Relaxed point defects in MgSe (P63/mmc)

Each is one defect in a periodic cell, named by the atoms that it adds and removes. Nearby atoms may have rearranged, and its site needn't be the most stable one. Unless it was free, the lattice is the bulk crystal's, which may come from another functional.

Mg in place of one Se atom (Mg57Se55, charge -1, atomic moments summing to 0.3 μB), relaxed in r2SCAN:
112
Lattice="-7.7298 -6.6942 0 -9.6623 3.3471 0 -1.9325 3.3471 -25.3613" pbc="T T T"
Se -9.665 -3.311 -25.283
Se -15.472 0.002 -25.296
Se -11.594 0.007 -25.316
Se -7.704 -0.004 -25.307
Se -9.66 3.347 -25.318
Se -13.526 3.351 -25.323
Se -5.8 3.358 -25.33
Mg -11.597 -2.209 -23.759
Mg -13.522 1.129 -23.771
Mg -9.66 1.121 -23.777
Mg -5.789 1.116 -23.768
Mg -11.595 4.467 -23.777
Mg -7.74 4.463 -23.764
Mg -17.393 1.13 -23.743
Se -13.531 -1.104 -22.181
Se -9.666 -1.095 -22.166
Se -15.453 2.239 -22.168
Se -11.595 2.242 -22.183
Se -7.732 2.236 -22.18
Se -3.865 2.24 -22.181
Se -9.67 5.58 -22.169
Mg -9.666 -3.336 -20.624
Mg -15.465 0.007 -20.624
Mg -11.598 0.015 -20.622
Mg -7.732 0.009 -20.62
Mg -13.525 3.356 -20.623
Mg -9.667 3.352 -20.623
Mg -5.801 3.353 -20.627
Se -11.603 -2.229 -19.026
Se -7.733 -2.226 -19.024
Se -13.534 1.118 -19.022
Se -9.668 1.123 -19.022
Se -5.802 1.118 -19.022
Se -11.603 4.468 -19.022
Se -7.735 4.465 -19.027
Mg -9.668 -3.335 -17.425
Mg -15.462 0.006 -17.426
Mg -11.594 0.009 -17.424
Mg -7.735 0.003 -17.422
Mg -13.528 3.352 -17.42
Mg -9.667 3.354 -17.424
Mg -5.804 3.353 -17.425
Se -17.396 -1.1 -15.881
Se -13.521 -1.11 -15.88
Se -9.667 -1.109 -15.865
Se -5.8 -1.112 -15.867
Se -11.595 2.237 -15.863
Se -7.739 2.23 -15.876
Se -3.871 2.24 -15.866
Mg -15.46 -2.223 -14.302
Mg -11.593 -2.223 -14.273
Mg -7.729 -2.229 -14.271
Mg -13.52 1.114 -14.278
Mg -9.664 1.116 -14.27
Mg -5.809 1.114 -14.282
Mg -11.597 4.48 -14.286
Se -9.665 3.374 -12.757
Se -9.663 -3.345 -12.731
Se -15.435 -0.008 -12.742
Se -11.594 0.002 -12.723
Se -7.73 -0.001 -12.727
Se -3.867 0.007 -12.716
Se -5.811 3.344 -12.748
Mg -11.6 2.25 -11.161
Mg -7.719 2.258 -11.157
Mg -7.718 -4.478 -11.137
Mg -13.525 -1.138 -11.12
Mg -9.664 -1.138 -11.093
Mg -5.796 -1.126 -11.144
Mg -3.869 2.233 -11.129
Se -9.658 1.203 -9.689
Se -11.631 -2.278 -9.62
Se -7.662 -2.282 -9.643
Se -15.453 -2.24 -9.55
Se -13.533 1.125 -9.553
Se -5.801 1.104 -9.559
Se -1.939 1.095 -9.552
Mg -7.782 -0.004 -8.103
Mg -11.567 0.075 -8.088
Mg -13.516 -3.355 -7.951
Mg -9.601 -3.414 -8.019
Mg -5.773 -3.373 -7.945
Mg -3.908 -0.002 -7.93
Mg -9.65 3.311 -7.944
Se -11.614 -4.479 -6.34
Se -7.647 -4.531 -6.34
Se -13.408 -1.157 -6.342
Mg -9.738 -1.169 -6.327
Se -5.931 -1.15 -6.341
Se -7.746 2.148 -6.344
Se -11.625 2.241 -6.344
Mg -3.91 -0.004 -4.753
Mg -9.599 -3.451 -4.671
Mg -13.512 -3.354 -4.733
Mg -5.773 -3.37 -4.737
Mg -9.646 3.308 -4.74
Mg -7.79 0.015 -4.571
Mg -11.554 0.091 -4.587
Se -9.667 -5.606 -3.128
Se -11.622 -2.277 -3.069
Se -15.449 -2.238 -3.135
Se -3.869 -2.22 -3.13
Se -5.8 1.106 -3.123
Se -7.668 -2.281 -3.05
Se -9.656 1.218 -2.975
Mg -11.595 -4.456 -1.556
Mg -13.521 -1.137 -1.568
Mg -9.662 -1.135 -1.594
Mg -7.716 -4.474 -1.55
Mg -5.798 -1.125 -1.543
Mg -1.937 -1.094 -1.514
Mg -7.716 2.265 -1.518

One Mg vacancy (Mg127Se128, charge -2), relaxed in r2SCAN:
255
Lattice="15.4597 0 0 7.7298 13.3885 0 0 0 25.3613" pbc="T T T"
Se 1.933 3.343 -0.002
Se 5.799 3.343 -0.002
Se 9.663 3.343 -0.002
Se 13.529 3.343 -0.002
Se 3.865 6.692 -0.002
Se 15.461 6.69 -0.002
Se 5.797 10.038 -0.002
Se 9.665 10.038 -0.002
Se 13.529 10.038 -0.002
Se 17.393 10.038 -0.002
Se 7.731 13.386 -0.002
Se 11.595 13.386 -0.002
Se 15.461 13.384 -0.002
Se 19.327 13.386 -0.002
Mg 1.932 1.113 1.577
Mg 5.799 1.113 1.577
Mg 9.664 1.114 1.577
Mg 13.53 1.113 1.577
Mg 3.866 4.459 1.577
Mg 7.731 4.459 1.577
Mg 11.596 4.459 1.577
Mg 15.461 4.458 1.577
Mg 5.799 7.807 1.577
Mg 9.664 7.807 1.577
Mg 13.528 7.806 1.577
Mg 17.395 7.806 1.577
Mg 7.731 11.154 1.577
Mg 11.595 11.154 1.577
Mg 15.461 11.153 1.577
Mg 19.327 11.154 1.577
Se 3.866 2.228 3.156
Se 7.732 2.231 3.157
Se 11.597 2.228 3.156
Se 15.461 2.228 3.154
Se 5.801 5.576 3.159
Se 9.662 5.576 3.159
Se 13.529 5.574 3.156
Se 17.393 5.574 3.156
Se 7.732 8.92 3.16
Se 11.594 8.921 3.157
Se 15.462 8.921 3.154
Se 19.329 8.921 3.157
Se 9.664 12.27 3.156
Se 13.528 12.269 3.154
Se 17.394 12.27 3.154
Se 21.259 12.27 3.156
Mg 0.002 -0.001 4.743
Mg 1.933 3.343 4.743
Mg 5.799 3.344 4.743
Mg 9.665 3.344 4.743
Mg 13.531 3.343 4.743
Mg 3.867 6.69 4.743
Mg 7.732 6.691 4.749
Mg 11.597 6.69 4.743
Mg 15.462 6.689 4.741
Mg 5.8 10.038 4.743
Mg 9.664 10.038 4.743
Mg 13.529 10.037 4.738
Mg 17.395 10.038 4.738
Mg 11.596 13.386 4.741
Mg 15.462 13.386 4.738
Mg 19.328 13.386 4.741
Se 1.934 1.115 6.328
Se 5.804 1.112 6.327
Se 9.662 1.112 6.328
Se 13.533 1.114 6.328
Se 3.867 4.46 6.333
Se 7.733 4.458 6.34
Se 11.599 4.459 6.333
Se 15.463 4.457 6.328
Se 5.799 7.808 6.34
Se 9.667 7.808 6.34
Se 13.529 7.81 6.327
Se 17.396 7.811 6.328
Se 7.733 11.156 6.333
Se 11.601 11.151 6.328
Se 15.463 11.154 6.329
Se 19.326 11.151 6.328
Mg 1.936 3.344 7.966
Mg 5.791 3.34 7.962
Mg 9.673 3.34 7.962
Mg 13.528 3.344 7.967
Mg 3.86 6.685 7.962
Mg 7.732 6.69 7.969
Mg 11.604 6.685 7.962
Mg 15.462 6.686 7.955
Mg 5.801 10.047 7.962
Mg 9.663 10.046 7.962
Mg 13.531 10.038 7.953
Mg 17.393 10.038 7.953
Mg 7.732 13.383 7.966
Mg 11.594 13.387 7.955
Mg 15.462 13.384 7.952
Mg 19.33 13.386 7.955
Se 3.872 2.214 9.495
Se 7.732 2.225 9.511
Se 11.592 2.213 9.495
Se 15.462 2.228 9.495
Se 5.796 5.572 9.524
Se 9.668 5.572 9.524
Se 13.539 5.585 9.495
Se 17.385 5.586 9.495
Se 7.732 8.926 9.524
Se 11.599 8.923 9.511
Se 15.462 8.924 9.508
Se 19.325 8.923 9.511
Se 9.679 12.272 9.495
Se 13.531 12.268 9.507
Se 17.392 12.268 9.507
Se 21.245 12.272 9.495
Mg 5.79 1.12 11.108
Mg 9.673 1.12 11.108
Mg 3.844 4.446 11.126
Mg 11.618 4.446 11.125
Mg 7.732 4.45 11.123
Mg 5.792 7.811 11.123
Mg 9.672 7.81 11.123
Mg 13.526 7.793 11.108
Mg 17.396 7.794 11.108
Mg 7.731 11.178 11.125
Mg 11.584 11.158 11.108
Mg 15.461 11.153 11.101
Mg 19.338 11.158 11.108
Mg 1.884 1.14 11.182
Mg 13.578 1.14 11.181
Mg 15.461 4.401 11.182
Se 1.998 3.381 12.622
Se 13.464 3.381 12.621
Se 7.731 13.309 12.62
Se 5.812 3.337 12.686
Se 9.651 3.337 12.686
Se 7.732 6.691 12.686
Se 11.595 6.704 12.686
Se 15.462 6.699 12.668
Se 19.328 6.705 12.686
Se 9.675 10.03 12.686
Se 13.534 10.04 12.665
Se 17.389 10.04 12.665
Se 21.247 10.03 12.686
Se 11.604 13.381 12.667
Se 15.461 13.379 12.665
Se 19.318 13.38 12.668
Mg 3.773 2.228 14.258
Mg 7.731 2.227 14.257
Mg 11.69 2.228 14.258
Mg 13.575 5.493 14.258
Mg 17.348 5.493 14.259
Mg 5.79 5.569 14.256
Mg 9.674 5.569 14.257
Mg 7.732 8.933 14.257
Mg 11.597 8.922 14.256
Mg 15.461 8.911 14.257
Mg 19.326 8.922 14.257
Mg 13.52 12.274 14.257
Mg 17.402 12.274 14.257
Mg 9.616 12.351 14.258
Mg 21.306 12.35 14.258
Se 5.81 1.117 15.827
Se 9.652 1.117 15.827
Se 3.876 4.464 15.848
Se 7.731 4.464 15.85
Se 11.587 4.463 15.848
Se 5.804 7.803 15.849
Se 9.659 7.803 15.849
Se 13.518 7.813 15.828
Se 17.404 7.813 15.828
Se 7.731 11.143 15.848
Se 11.597 11.14 15.828
Se 19.325 11.14 15.828
Se 15.461 11.153 15.831
Se 1.998 1.075 15.894
Se 13.465 1.075 15.893
Se 15.461 4.533 15.894
Mg 15.461 0.053 17.332
Mg 13.578 3.315 17.332
Mg 17.345 3.315 17.333
Mg 3.846 0.008 17.382
Mg 7.731 0.006 17.384
Mg 11.616 0.007 17.382
Mg 5.79 3.333 17.399
Mg 9.673 3.333 17.399
Mg 7.731 6.69 17.404
Mg 11.609 6.687 17.399
Mg 15.461 6.667 17.382
Mg 19.313 6.687 17.399
Mg 13.518 10.031 17.384
Mg 17.403 10.031 17.385
Mg 21.254 10.05 17.399
Mg 9.667 10.05 17.399
Se 3.872 2.237 19.036
Se 7.73 2.229 19.02
Se 11.587 2.237 19.036
Se 15.459 2.226 19.032
Se 5.798 5.574 19.024
Se 9.662 5.574 19.023
Se 13.514 5.574 19.036
Se 17.405 5.574 19.036
Se 7.73 8.921 19.023
Se 11.592 8.919 19.02
Se 15.46 8.92 19.009
Se 19.327 8.919 19.02
Se 9.656 12.256 19.036
Se 13.526 12.269 19.008
Se 17.392 12.268 19.008
Se 21.262 12.256 19.037
Mg 1.94 3.347 20.59
Mg 5.792 3.341 20.609
Mg 9.669 3.341 20.609
Mg 13.521 3.347 20.59
Mg 3.861 6.686 20.61
Mg 7.731 6.691 20.609
Mg 11.6 6.686 20.609
Mg 15.46 6.686 20.596
Mg 5.799 10.044 20.61
Mg 9.661 10.044 20.609
Mg 13.528 10.038 20.6
Mg 17.392 10.038 20.601
Mg 7.73 13.377 20.59
Mg 11.592 13.386 20.595
Mg 15.46 13.383 20.601
Mg 19.328 13.386 20.595
Se 1.934 1.112 22.197
Se 5.799 1.108 22.2
Se 9.663 1.108 22.2
Se 13.528 1.112 22.197
Se 3.868 4.46 22.208
Se 7.731 4.458 22.198
Se 11.594 4.46 22.208
Se 15.461 4.459 22.196
Se 5.797 7.807 22.199
Se 9.665 7.807 22.198
Se 13.531 7.808 22.2
Se 17.39 7.808 22.201
Se 7.731 11.151 22.208
Se 11.599 11.155 22.2
Se 15.46 11.153 22.194
Se 19.322 11.155 22.2
Mg 3.863 2.227 23.766
Mg 7.731 2.225 23.767
Mg 11.599 2.227 23.766
Mg 15.461 2.228 23.762
Mg 5.798 5.575 23.769
Mg 9.664 5.575 23.768
Mg 13.531 5.573 23.766
Mg 17.391 5.573 23.766
Mg 7.731 8.924 23.769
Mg 11.598 8.924 23.767
Mg 15.461 8.922 23.768
Mg 19.323 8.924 23.767
Mg 9.663 12.273 23.766
Mg 13.528 12.269 23.768
Mg 17.393 12.269 23.768
Mg 21.259 12.273 23.766
Se 7.731 6.691 25.358
Se 11.597 6.692 25.359
